Relaxed surfaces of Zr4BN (P2/m)

Miller indices refer to the conventional cell with roughly a = 5.8 Å, b = 3.3 Å, c = 5.4 Å, beta = 90.3°. A slab's termination, or an adsorbate's site, needn't be the most stable one. Unless it was free, the lattice is the bulk crystal's, which may come from another functional.

A (001) slab (2 B, 2 N and 8 Zr atoms), relaxed in RPBE:
12
Lattice="3.3515 0 0 0 5.8941 0 0 0 23.045" pbc="T T F"
Zr 1.676 5.165 7.53
Zr 0 2.401 7.617
B 0 0.355 8.731
N 1.676 3.309 8.846
Zr 1.676 1.405 10.124
Zr 0 4.238 10.081
Zr 1.676 5.456 12.921
Zr 0 2.623 12.964
N 1.676 3.552 14.199
B 0 0.612 14.314
Zr 0 4.46 15.428
Zr 1.676 1.696 15.515

A (001) slab with H added as an adsorbate (4 B, 1 H, 4 N and 16 Zr atoms), relaxed in RPBE with the first 12 atoms held:
25
Lattice="-6.703 0 0 -3.3515 -5.8941 0 0 0 23.045" pbc="T T F"
Zr -5.027 -0.73 6.28
Zr -1.676 -0.73 6.28
Zr -6.703 -3.493 6.367
Zr -3.352 -3.493 6.367
B -6.703 -5.539 7.481
B -3.352 -5.539 7.481
N -5.027 -2.585 7.596
N -1.676 -2.585 7.596
Zr -6.703 -1.656 8.831
Zr -3.352 -1.656 8.831
Zr -8.379 -4.489 8.874
Zr -5.027 -4.489 8.874
Zr -6.696 -3.264 11.729
Zr -3.374 -3.263 11.728
Zr -5.035 -0.454 11.669
Zr -1.684 -0.441 11.655
B -6.72 -5.281 13.023
B -3.349 -5.28 13.023
N -5.035 -2.351 12.979
N -1.684 -2.341 12.969
Zr -8.387 -4.222 14.234
Zr -6.737 -1.394 14.194
Zr -3.331 -1.394 14.195
Zr -5.034 -4.285 14.284
H -1.685 -0.438 15.21

A (001) slab with H added as an adsorbate (4 B, 1 H, 4 N and 16 Zr atoms), relaxed in RPBE with the first 12 atoms held:
25
Lattice="-6.703 0 0 -3.3515 -5.8941 0 0 0 23.045" pbc="T T F"
Zr -5.027 -0.73 6.28
Zr -1.676 -0.73 6.28
Zr -6.703 -3.493 6.367
Zr -3.352 -3.493 6.367
B -6.703 -5.539 7.481
B -3.352 -5.539 7.481
N -5.027 -2.585 7.596
N -1.676 -2.585 7.596
Zr -6.703 -1.656 8.831
Zr -3.352 -1.656 8.831
Zr -8.379 -4.489 8.874
Zr -5.027 -4.489 8.874
Zr -6.712 -3.28 11.706
Zr -3.343 -3.28 11.706
Zr -5.027 -0.422 11.676
Zr -1.676 -0.433 11.667
N -5.027 -2.348 12.894
N -1.676 -2.331 12.963
B -6.696 -5.281 13.079
B -3.358 -5.281 13.079
Zr -6.686 -1.448 14.173
Zr -3.369 -1.448 14.173
Zr -8.379 -4.19 14.261
Zr -5.027 -4.168 14.265
H -5.027 -2.149 15.41

A (001) slab with OH added as an adsorbate (4 B, 1 H, 4 N, 1 O and 16 Zr atoms), relaxed in RPBE with the first 12 atoms held:
26
Lattice="-6.703 0 0 -3.3515 -5.8941 0 0 0 23.045" pbc="T T F"
Zr -5.027 -0.73 6.28
Zr -1.676 -0.73 6.28
Zr -6.703 -3.493 6.367
Zr -3.352 -3.493 6.367
B -6.703 -5.539 7.481
B -3.352 -5.539 7.481
N -5.027 -2.585 7.596
N -1.676 -2.585 7.596
Zr -6.703 -1.656 8.831
Zr -3.352 -1.656 8.831
Zr -8.379 -4.489 8.874
Zr -5.027 -4.489 8.874
Zr -5.007 -0.458 11.649
Zr -1.656 -0.459 11.645
Zr -6.666 -3.273 11.726
Zr -3.349 -3.273 11.725
B -6.675 -5.299 13.005
B -3.338 -5.298 13.004
N -5.007 -2.353 12.982
N -1.655 -2.345 12.989
Zr -8.358 -4.269 14.203
Zr -6.697 -1.389 14.209
Zr -3.313 -1.39 14.21
Zr -5.006 -4.318 14.299
O -1.652 -0.449 15.547
H -1.647 -0.534 16.512

A (001) slab with OH added as an adsorbate (4 B, 1 H, 4 N, 1 O and 16 Zr atoms), relaxed in RPBE with the first 12 atoms held:
26
Lattice="-6.703 0 0 -3.3515 -5.8941 0 0 0 23.045" pbc="T T F"
Zr -5.027 -0.73 6.28
Zr -1.676 -0.73 6.28
Zr -6.703 -3.493 6.367
Zr -3.352 -3.493 6.367
B -6.703 -5.539 7.481
B -3.352 -5.539 7.481
N -5.027 -2.585 7.596
N -1.676 -2.585 7.596
Zr -6.703 -1.656 8.831
Zr -3.352 -1.656 8.831
Zr -8.379 -4.489 8.874
Zr -5.027 -4.489 8.874
Zr -6.704 -3.264 11.711
Zr -3.352 -3.264 11.711
Zr -5.028 -0.419 11.677
Zr -1.677 -0.422 11.67
N -5.028 -2.337 12.934
N -1.677 -2.328 12.933
B -6.707 -5.268 13.062
B -3.35 -5.268 13.062
Zr -8.38 -4.168 14.226
Zr -6.714 -1.418 14.201
Zr -3.343 -1.418 14.201
Zr -5.028 -4.207 14.269
O -5.029 -1.962 15.601
H -5.029 -1.898 16.569

A (001) slab (4 B, 4 N and 16 Zr atoms), relaxed in RPBE with the first 12 atoms held:
24
Lattice="-6.703 0 0 -3.3515 -5.8941 0 0 0 23.045" pbc="T T F"
Zr -5.027 -0.73 6.28
Zr -1.676 -0.73 6.28
Zr -6.703 -3.493 6.367
Zr -3.352 -3.493 6.367
B -6.703 -5.539 7.481
B -3.352 -5.539 7.481
N -5.027 -2.585 7.596
N -1.676 -2.585 7.596
Zr -6.703 -1.656 8.831
Zr -3.352 -1.656 8.831
Zr -8.379 -4.489 8.874
Zr -5.027 -4.489 8.874
Zr -6.699 -3.259 11.717
Zr -3.348 -3.259 11.717
Zr -5.023 -0.428 11.673
Zr -1.672 -0.428 11.673
N -1.672 -2.331 12.949
N -5.023 -2.331 12.95
B -6.699 -5.271 13.063
B -3.347 -5.271 13.062
Zr -6.699 -1.422 14.181
Zr -3.347 -1.422 14.181
Zr -8.375 -4.189 14.267
Zr -5.023 -4.19 14.267
